Relaxed structures from a DFT study of Si on Co's site at the prismatic ⟨a⟩ edge dislocation in Co (P63/mmc)

They can include metastable forms and reference structures, such as a clean host or a free molecule. Learned potentials proposed many of the starting structures, and made any amorphous part.

The defect in the dipole's cell (Co647Si, net moment 1069.9 μB), relaxed in RPBE with the first 416 atoms held:
648
Lattice="34.2018 0 0 1.196 26.1624 0 0 0 8.156" pbc="T T T"
Co 17.907 1.325 0.001
Co 15.282 1.448 0.001
Co 33.582 1.363 0.001
Co 2.027 1.491 0.001
Co 4.681 1.609 0.001
Co 12.645 1.569 0.001
Co 7.336 1.68 0.001
Co 10.004 1.654 0.001
Co 19.279 3.416 0.001
Co 32.184 3.433 0.001
Co 0.604 3.548 0.001
Co 16.681 3.523 0.001
Co 14.055 3.643 0.001
Co 3.256 3.677 0.001
Co 5.948 3.788 0.001
Co 8.689 3.794 0.001
Co 11.393 3.764 0.001
Co 20.625 5.539 0.001
Co 23.17 5.476 0.001
Co 25.712 5.454 0
Co 28.258 5.478 0
Co 30.814 5.542 0
Co 18.069 5.632 0.001
Co 33.387 5.639 0
Co 15.489 5.74 0.001
Co 1.791 5.756 0
Co 4.462 5.893 0
Co 12.86 5.859 0.001
Co 7.307 5.96 0.001
Co 10.089 5.976 0.001
Co 24.451 7.643 0
Co 26.961 7.641 0
Co 21.945 7.691 0.001
Co 29.471 7.686 0
Co 19.448 7.778 0.001
Co 31.973 7.774 0
Co 16.964 7.889 0.001
Co 34.456 7.896 0.001
Co 14.511 8.026 0.001
Co 2.693 8.055 0.001
Co 12.108 8.194 0.001
Co 5.075 8.252 0.001
Co 7.418 8.374 0.002
Co 9.756 8.363 0.001
Co 25.699 9.824 0
Co 28.177 9.848 0
Co 20.755 9.941 0.001
Co 23.222 9.857 0
Co 30.647 9.928 0
Co 33.101 10.05 0.001
Co 18.301 10.056 0.001
Co 1.332 10.203 0.001
Co 15.864 10.191 0.001
Co 13.442 10.341 0.001
Co 3.75 10.373 0.001
Co 6.172 10.517 0.001
Co 11.025 10.488 0.001
Co 8.597 10.565 0.001
Co 19.579 12.227 0.001
Co 17.148 12.363 0.001
Co 34.24 12.359 0.001
Co 2.466 12.515 0.001
Co 14.72 12.501 0.001
Co 4.905 12.645 0.001
Co 12.286 12.629 0.001
Co 7.365 12.718 0.001
Co 9.833 12.71 0.001
Co 18.404 14.535 0.001
Co 1.202 14.665 0.001
Co 15.973 14.668 0.001
Co 3.648 14.791 0.001
Co 13.531 14.785 0.001
Co 6.114 14.875 0.001
Co 8.594 14.902 0.001
Co 11.071 14.87 0.001
Co 17.246 16.829 0.001
Co 2.369 16.935 0.001
Co 14.794 16.94 0.001
Co 4.845 17.024 0.001
Co 12.322 17.026 0.001
Co 7.337 17.072 0.001
Co 9.833 17.072 0.001
Co 16.109 19.079 0.001
Co 3.535 19.158 0.001
Co 6.054 19.223 0.001
Co 8.577 19.248 0.001
Co 11.097 19.229 0.001
Co 13.61 19.169 0.001
Co 4.732 21.344 0.001
Co 14.95 21.284 0.001
Co 7.291 21.399 0.001
Co 9.845 21.406 0.001
Co 12.396 21.365 0.001
Co 3.377 23.429 0.001
Co 16.319 23.366 0.001
Co 5.975 23.517 0.001
Co 11.141 23.542 0.001
Co 13.726 23.47 0.001
Co 8.561 23.56 0.001
Co 17.711 25.425 0.001
Co 1.986 25.481 0.001
Co 15.089 25.548 0.001
Co 4.62 25.599 0.001
Co 12.473 25.646 0.001
Co 7.243 25.683 0.001
Co 9.857 25.705 0.001
Co 16.566 0.744 2.04
Co 0.731 0.806 2.04
Co 3.376 0.924 2.04
Co 13.939 0.867 2.04
Co 6.025 1.021 2.04
Co 8.662 1.047 2.04
Co 11.309 0.97 2.04
Co 20.552 2.698 2.04
Co 17.96 2.802 2.04
Co 33.513 2.845 2.04
Co 15.352 2.922 2.04
Co 1.942 2.969 2.04
Co 12.724 3.042 2.04
Co 4.597 3.087 2.04
Co 10.064 3.137 2.04
Co 7.308 3.195 2.04
Co 21.884 4.802 2.04
Co 24.435 4.759 2.039
Co 26.988 4.764 2.04
Co 29.547 4.817 2.04
Co 19.329 4.884 2.04
Co 32.116 4.905 2.04
Co 0.498 5.011 2.04
Co 16.766 4.986 2.04
Co 3.113 5.12 2.04
Co 14.178 5.092 2.04
Co 5.794 5.2 2.04
Co 8.76 5.176 2.04
Co 11.54 5.184 2.04
Co 23.183 6.936 2.039
Co 25.704 6.915 2.039
Co 28.227 6.94 2.039
Co 20.671 6.998 2.04
Co 30.746 7.003 2.039
Co 18.172 7.089 2.04
Co 33.251 7.098 2.04
Co 1.523 7.213 2.04
Co 15.695 7.195 2.04
Co 3.937 7.349 2.04
Co 13.263 7.314 2.04
Co 10.896 7.438 2.04
Co 6.281 7.463 2.041
Co 8.582 7.479 2.041
Co 21.96 9.141 2.04
Co 24.448 9.093 2.039
Co 26.944 9.091 2.039
Co 29.437 9.137 2.039
Co 19.489 9.227 2.04
Co 31.914 9.225 2.04
Co 17.037 9.339 2.04
Co 34.367 9.346 2.04
Co 2.593 9.495 2.04
Co 14.605 9.47 2.04
Co 12.192 9.616 2.04
Co 5.001 9.655 2.04
Co 9.791 9.741 2.04
Co 7.399 9.761 2.041
Co 20.752 11.383 2.04
Co 18.31 11.501 2.04
Co 33.081 11.494 2.04
Co 1.31 11.644 2.04
Co 15.879 11.634 2.04
Co 3.734 11.798 2.04
Co 13.454 11.774 2.04
Co 6.161 11.919 2.04
Co 11.028 11.897 2.04
Co 8.596 11.958 2.04
Co 17.136 13.806 2.04
Co 14.705 13.942 2.04
Co 2.472 13.952 2.04
Co 4.911 14.076 2.04
Co 7.362 14.142 2.04
Co 9.819 14.136 2.04
Co 12.267 14.062 2.04
Co 15.982 16.112 2.04
Co 3.635 16.233 2.04
Co 13.528 16.227 2.04
Co 6.105 16.314 2.04
Co 8.584 16.34 2.04
Co 11.061 16.309 2.04
Co 14.834 18.39 2.04
Co 4.811 18.475 2.04
Co 7.321 18.523 2.04
Co 9.83 18.522 2.04
Co 12.336 18.475 2.04
Co 16.21 20.536 2.04
Co 3.465 20.619 2.04
Co 13.654 20.628 2.04
Co 6.022 20.685 2.04
Co 8.568 20.71 2.04
Co 11.11 20.689 2.04
Co 4.695 22.818 2.04
Co 12.416 22.836 2.04
Co 14.999 22.752 2.04
Co 7.276 22.873 2.04
Co 9.846 22.879 2.04
Co 16.37 24.843 2.04
Co 3.33 24.912 2.04
Co 5.953 25.005 2.04
Co 8.555 25.049 2.04
Co 11.148 25.03 2.04
Co 13.756 24.95 2.04
Co 17.907 1.325 4.079
Co 15.282 1.448 4.079
Co 33.582 1.363 4.079
Co 2.027 1.491 4.079
Co 4.681 1.609 4.079
Co 12.645 1.569 4.079
Co 7.336 1.68 4.079
Co 10.004 1.654 4.079
Co 19.279 3.416 4.079
Co 32.184 3.433 4.079
Co 0.604 3.548 4.078
Co 16.681 3.523 4.079
Co 14.055 3.643 4.079
Co 3.256 3.677 4.079
Co 5.948 3.788 4.079
Co 8.689 3.794 4.079
Co 11.393 3.764 4.079
Co 20.625 5.539 4.079
Co 23.17 5.476 4.079
Co 25.712 5.454 4.078
Co 28.258 5.478 4.078
Co 30.814 5.542 4.078
Co 18.069 5.632 4.079
Co 33.387 5.639 4.078
Co 15.489 5.74 4.079
Co 1.791 5.756 4.078
Co 4.462 5.893 4.078
Co 12.86 5.859 4.079
Co 7.307 5.96 4.079
Co 10.089 5.976 4.079
Co 24.451 7.643 4.078
Co 26.961 7.641 4.078
Co 21.945 7.691 4.079
Co 29.471 7.686 4.078
Co 19.448 7.778 4.079
Co 31.973 7.774 4.078
Co 16.964 7.889 4.079
Co 34.456 7.897 4.079
Co 14.511 8.026 4.079
Co 2.693 8.055 4.079
Co 12.108 8.194 4.079
Co 5.075 8.252 4.079
Co 7.418 8.374 4.08
Co 9.756 8.363 4.079
Co 25.699 9.824 4.078
Co 28.177 9.848 4.078
Co 20.755 9.941 4.079
Co 23.222 9.857 4.078
Co 30.647 9.928 4.078
Co 33.101 10.05 4.079
Co 18.301 10.056 4.079
Co 1.332 10.203 4.079
Co 15.864 10.191 4.079
Co 13.442 10.341 4.079
Co 3.75 10.373 4.079
Co 6.172 10.517 4.079
Co 11.025 10.488 4.079
Co 8.597 10.565 4.079
Co 19.579 12.227 4.079
Co 17.148 12.363 4.079
Co 34.24 12.359 4.079
Co 2.466 12.515 4.079
Co 14.72 12.501 4.079
Co 4.905 12.645 4.079
Co 12.286 12.629 4.079
Co 7.365 12.718 4.079
Co 9.833 12.71 4.079
Co 18.404 14.535 4.079
Co 1.202 14.665 4.079
Co 15.973 14.668 4.079
Co 3.648 14.791 4.079
Co 13.531 14.785 4.079
Co 6.114 14.875 4.079
Co 8.594 14.902 4.079
Co 11.071 14.87 4.079
Co 17.246 16.829 4.079
Co 2.369 16.935 4.079
Co 14.794 16.94 4.079
Co 4.845 17.024 4.079
Co 12.322 17.026 4.079
Co 7.337 17.072 4.079
Co 9.833 17.072 4.079
Co 16.109 19.079 4.079
Co 3.535 19.158 4.079
Co 6.054 19.223 4.079
Co 8.577 19.248 4.079
Co 11.097 19.229 4.079
Co 13.61 19.169 4.079
Co 4.732 21.344 4.079
Co 14.95 21.284 4.079
Co 7.291 21.399 4.079
Co 9.845 21.406 4.079
Co 12.396 21.365 4.079
Co 3.377 23.429 4.079
Co 16.319 23.366 4.079
Co 5.975 23.517 4.079
Co 11.141 23.542 4.079
Co 13.726 23.47 4.079
Co 8.561 23.56 4.079
Co 17.711 25.425 4.079
Co 1.986 25.481 4.079
Co 15.089 25.548 4.079
Co 4.62 25.599 4.079
Co 12.473 25.646 4.079
Co 7.243 25.683 4.079
Co 9.857 25.705 4.079
Co 16.566 0.744 6.118
Co 0.731 0.806 6.118
Co 3.376 0.924 6.118
Co 13.939 0.867 6.118
Co 6.025 1.021 6.118
Co 8.662 1.047 6.118
Co 11.309 0.97 6.118
Co 20.552 2.698 6.118
Co 17.96 2.802 6.118
Co 33.513 2.845 6.118
Co 15.352 2.922 6.118
Co 1.942 2.969 6.118
Co 12.724 3.042 6.118
Co 4.597 3.087 6.118
Co 10.064 3.137 6.118
Co 7.308 3.195 6.118
Co 21.884 4.802 6.118
Co 24.435 4.759 6.117
Co 26.988 4.764 6.118
Co 29.547 4.817 6.118
Co 19.329 4.884 6.118
Co 32.116 4.905 6.118
Co 0.498 5.011 6.118
Co 16.766 4.986 6.118
Co 3.113 5.12 6.118
Co 14.178 5.092 6.118
Co 5.794 5.2 6.118
Co 8.76 5.176 6.118
Co 11.54 5.184 6.118
Co 23.183 6.936 6.117
Co 25.704 6.915 6.117
Co 28.227 6.94 6.117
Co 20.671 6.998 6.118
Co 30.746 7.003 6.117
Co 18.172 7.089 6.118
Co 33.251 7.098 6.118
Co 1.523 7.213 6.118
Co 15.695 7.195 6.118
Co 3.937 7.349 6.118
Co 13.263 7.314 6.118
Co 10.896 7.438 6.118
Co 6.281 7.463 6.119
Co 8.582 7.479 6.119
Co 21.96 9.141 6.118
Co 24.448 9.093 6.117
Co 26.944 9.091 6.117
Co 29.437 9.137 6.117
Co 19.489 9.227 6.118
Co 31.914 9.225 6.118
Co 17.037 9.339 6.118
Co 34.367 9.346 6.118
Co 2.593 9.495 6.118
Co 14.605 9.47 6.118
Co 12.192 9.616 6.118
Co 5.001 9.655 6.118
Co 9.791 9.741 6.118
Co 7.399 9.761 6.119
Co 20.752 11.383 6.118
Co 18.31 11.501 6.118
Co 33.081 11.494 6.118
Co 1.31 11.644 6.118
Co 15.879 11.634 6.118
Co 3.734 11.798 6.118
Co 13.454 11.774 6.118
Co 6.161 11.919 6.118
Co 11.028 11.897 6.118
Co 8.596 11.958 6.118
Co 17.136 13.806 6.118
Co 14.705 13.942 6.118
Co 2.472 13.952 6.118
Co 4.911 14.076 6.118
Co 7.362 14.142 6.118
Co 9.819 14.136 6.118
Co 12.267 14.062 6.118
Co 15.982 16.112 6.118
Co 3.635 16.233 6.118
Co 13.528 16.227 6.118
Co 6.105 16.314 6.118
Co 8.584 16.34 6.118
Co 11.061 16.309 6.118
Co 14.834 18.39 6.118
Co 4.811 18.475 6.118
Co 7.321 18.523 6.118
Co 9.83 18.522 6.118
Co 12.336 18.475 6.118
Co 16.21 20.536 6.118
Co 3.465 20.619 6.118
Co 13.654 20.628 6.118
Co 6.022 20.685 6.118
Co 8.568 20.71 6.118
Co 11.11 20.689 6.118
Co 4.695 22.818 6.118
Co 12.416 22.836 6.118
Co 14.999 22.752 6.118
Co 7.276 22.873 6.118
Co 9.846 22.879 6.118
Co 16.37 24.843 6.118
Co 3.33 24.912 6.118
Co 5.953 25.005 6.118
Co 8.555 25.049 6.118
Co 11.148 25.03 6.118
Co 13.756 24.95 6.118
Co 23.131 1.135 0.001
Co 25.724 1.117 0.001
Co 20.527 1.212 0.001
Co 28.328 1.162 0.001
Co 30.949 1.25 0.001
Co 21.862 3.33 0.001
Co 24.432 3.286 0.001
Co 27.002 3.292 0.001
Co 29.585 3.345 0.001
Co 24.465 12.03 0.001
Co 26.921 12.024 0
Co 22.016 12.102 0
Co 29.371 12.09 0.001
Co 31.81 12.208 0
Co 25.688 14.211 0
Co 23.253 14.265 0
Co 28.12 14.252 0.002
Co 20.828 14.392 0.001
Co 30.547 14.368 0
Co 32.973 14.516 0.001
Co 24.486 16.414 0.003
Co 26.88 16.417 0.006
Co 22.086 16.547 0.001
Co 19.675 16.698 0.001
Co 31.689 16.664 0.001
Co 34.117 16.813 0.001
Co 27.99 18.729 0.02
Co 21.01 18.852 0.001
Co 32.759 18.947 0
Co 18.583 18.975 0.001
Co 1.031 19.062 0.001
Co 20.104 21.076 0.002
Co 33.783 21.149 0.002
Co 17.514 21.184 0.001
Co 2.164 21.257 0.001
Co 24.245 23.002 0.005
Co 21.563 23.121 0
Co 29.686 23.083 0.004
Co 18.928 23.247 0.001
Co 32.339 23.195 0
Co 34.967 23.316 0.001
Co 25.619 25.12 0.001
Co 22.985 25.183 0.003
Co 28.261 25.153 0.001
Co 30.904 25.241 0.002
Co 20.345 25.298 0.001
Co 33.548 25.356 0.002
Co 21.813 0.51 2.04
Co 24.423 0.454 2.04
Co 27.035 0.479 2.04
Co 19.193 0.619 2.04
Co 29.657 0.563 2.04
Co 32.291 0.68 2.04
Co 23.137 2.621 2.04
Co 25.717 2.604 2.04
Co 28.303 2.646 2.04
Co 30.901 2.732 2.04
Co 23.213 11.298 2.039
Co 25.69 11.265 2.039
Co 28.168 11.29 2.039
Co 30.633 11.372 2.039
Co 21.996 13.536 2.039
Co 24.453 13.461 2.039
Co 26.916 13.452 2.039
Co 29.371 13.525 2.039
Co 31.814 13.646 2.04
Co 19.562 13.666 2.04
Co 34.244 13.8 2.04
Co 25.688 15.618 2.039
Co 23.253 15.676 2.039
Co 28.097 15.667 2.039
Co 20.836 15.825 2.04
Co 30.526 15.789 2.039
Co 18.417 15.978 2.04
Co 32.949 15.956 2.04
Co 1.181 16.109 2.04
Co 24.51 17.801 2.039
Co 26.849 17.879 2.039
Co 29.22 17.89 2.039
Co 22.162 17.97 2.039
Co 19.764 18.143 2.04
Co 31.595 18.102 2.04
Co 17.315 18.28 2.04
Co 34.028 18.264 2.04
Co 2.309 18.386 2.04
Co 24.149 20.188 2.04
Si 27.043 20.248 2.038
Co 29.859 20.248 2.04
Co 21.425 20.308 2.04
Co 18.79 20.43 2.04
Co 32.487 20.403 2.04
Co 35.095 20.521 2.04
Co 25.642 22.324 2.04
Co 22.893 22.404 2.04
Co 28.327 22.361 2.04
Co 20.226 22.526 2.04
Co 31.028 22.487 2.04
Co 17.598 22.647 2.04
Co 33.675 22.613 2.04
Co 2.095 22.728 2.04
Co 24.3 24.484 2.04
Co 26.948 24.476 2.04
Co 29.59 24.545 2.04
Co 21.642 24.595 2.04
Co 18.998 24.722 2.04
Co 32.249 24.67 2.04
Co 34.897 24.798 2.04
Co 23.131 1.135 4.079
Co 25.724 1.117 4.079
Co 20.527 1.212 4.079
Co 28.328 1.162 4.079
Co 30.949 1.25 4.079
Co 21.863 3.33 4.079
Co 24.432 3.286 4.078
Co 27.002 3.292 4.079
Co 29.585 3.345 4.079
Co 24.465 12.03 4.078
Co 26.921 12.024 4.078
Co 22.016 12.103 4.079
Co 29.371 12.09 4.078
Co 31.81 12.208 4.079
Co 25.689 14.212 4.078
Co 23.253 14.266 4.078
Co 28.12 14.252 4.077
Co 20.829 14.392 4.079
Co 30.547 14.368 4.079
Co 32.973 14.516 4.079
Co 24.486 16.414 4.076
Co 26.88 16.417 4.072
Co 22.086 16.548 4.078
Co 29.278 16.514 4.085
Co 19.676 16.698 4.079
Co 31.689 16.664 4.078
Co 34.117 16.813 4.079
Co 23.371 18.722 4.08
Co 25.672 18.665 4.117
Co 27.991 18.729 4.058
Co 30.347 18.808 4.083
Co 21.01 18.853 4.078
Co 32.759 18.947 4.079
Co 18.583 18.975 4.079
Co 1.031 19.062 4.08
Co 22.746 20.979 4.083
Co 25.606 20.968 4.088
Co 28.496 20.968 4.091
Co 31.172 21.043 4.082
Co 20.104 21.077 4.078
Co 33.783 21.149 4.078
Co 17.514 21.184 4.079
Co 2.163 21.257 4.079
Co 24.245 23.001 4.075
Co 26.988 22.996 4.092
Co 21.563 23.121 4.08
Co 29.686 23.083 4.076
Co 18.928 23.247 4.079
Co 32.339 23.194 4.08
Co 34.967 23.316 4.079
Co 25.619 25.119 4.079
Co 22.985 25.183 4.077
Co 28.261 25.153 4.079
Co 30.903 25.241 4.078
Co 20.345 25.298 4.079
Co 33.548 25.356 4.079
Co 21.809 0.514 6.118
Co 24.422 0.459 6.118
Co 27.036 0.483 6.118
Co 19.191 0.619 6.118
Co 29.659 0.566 6.118
Co 32.292 0.681 6.118
Co 23.137 2.622 6.118
Co 25.717 2.605 6.118
Co 28.304 2.647 6.118
Co 30.901 2.733 6.118
Co 23.213 11.296 6.117
Co 25.689 11.263 6.117
Co 28.169 11.289 6.117
Co 30.634 11.371 6.117
Co 26.917 13.447 6.117
Co 21.995 13.535 6.117
Co 24.45 13.455 6.117
Co 29.374 13.52 6.117
Co 31.814 13.648 6.118
Co 19.562 13.666 6.118
Co 34.244 13.801 6.118
Co 25.683 15.603 6.117
Co 28.104 15.649 6.117
Co 23.251 15.673 6.117
Co 20.835 15.824 6.118
Co 30.527 15.794 6.117
Co 18.416 15.978 6.118
Co 32.948 15.957 6.118
Co 1.181 16.109 6.118
Co 24.508 17.794 6.117
Co 26.862 17.788 6.117
Co 29.192 17.926 6.117
Co 22.161 17.969 6.118
Co 19.764 18.142 6.118
Co 31.585 18.105 6.118
Co 17.315 18.28 6.118
Co 34.025 18.263 6.118
Co 2.308 18.386 6.118
Co 24.196 20.192 6.117
Co 26.996 20.194 6.118
Co 21.42 20.308 6.118
Co 29.831 20.274 6.118
Co 18.79 20.43 6.118
Co 32.493 20.405 6.118
Co 35.095 20.521 6.118
Co 22.898 22.403 6.118
Co 25.6 22.357 6.118
Co 28.347 22.378 6.118
Co 20.226 22.526 6.118
Co 31.025 22.491 6.118
Co 17.599 22.647 6.118
Co 33.676 22.613 6.118
Co 2.094 22.728 6.118
Co 24.286 24.501 6.118
Co 26.946 24.486 6.118
Co 21.64 24.597 6.118
Co 29.6 24.558 6.118
Co 18.998 24.722 6.118
Co 32.253 24.674 6.118
Co 34.897 24.798 6.118
Co 29.278 16.514 8.15
Co 25.672 18.664 8.116
Co 25.604 20.967 8.147
Co 28.496 20.968 8.146
Co 26.988 22.995 8.144
Co 23.371 18.723 8.155
Co 30.347 18.808 8.153
Co 22.746 20.979 8.153
Co 31.172 21.044 8.155
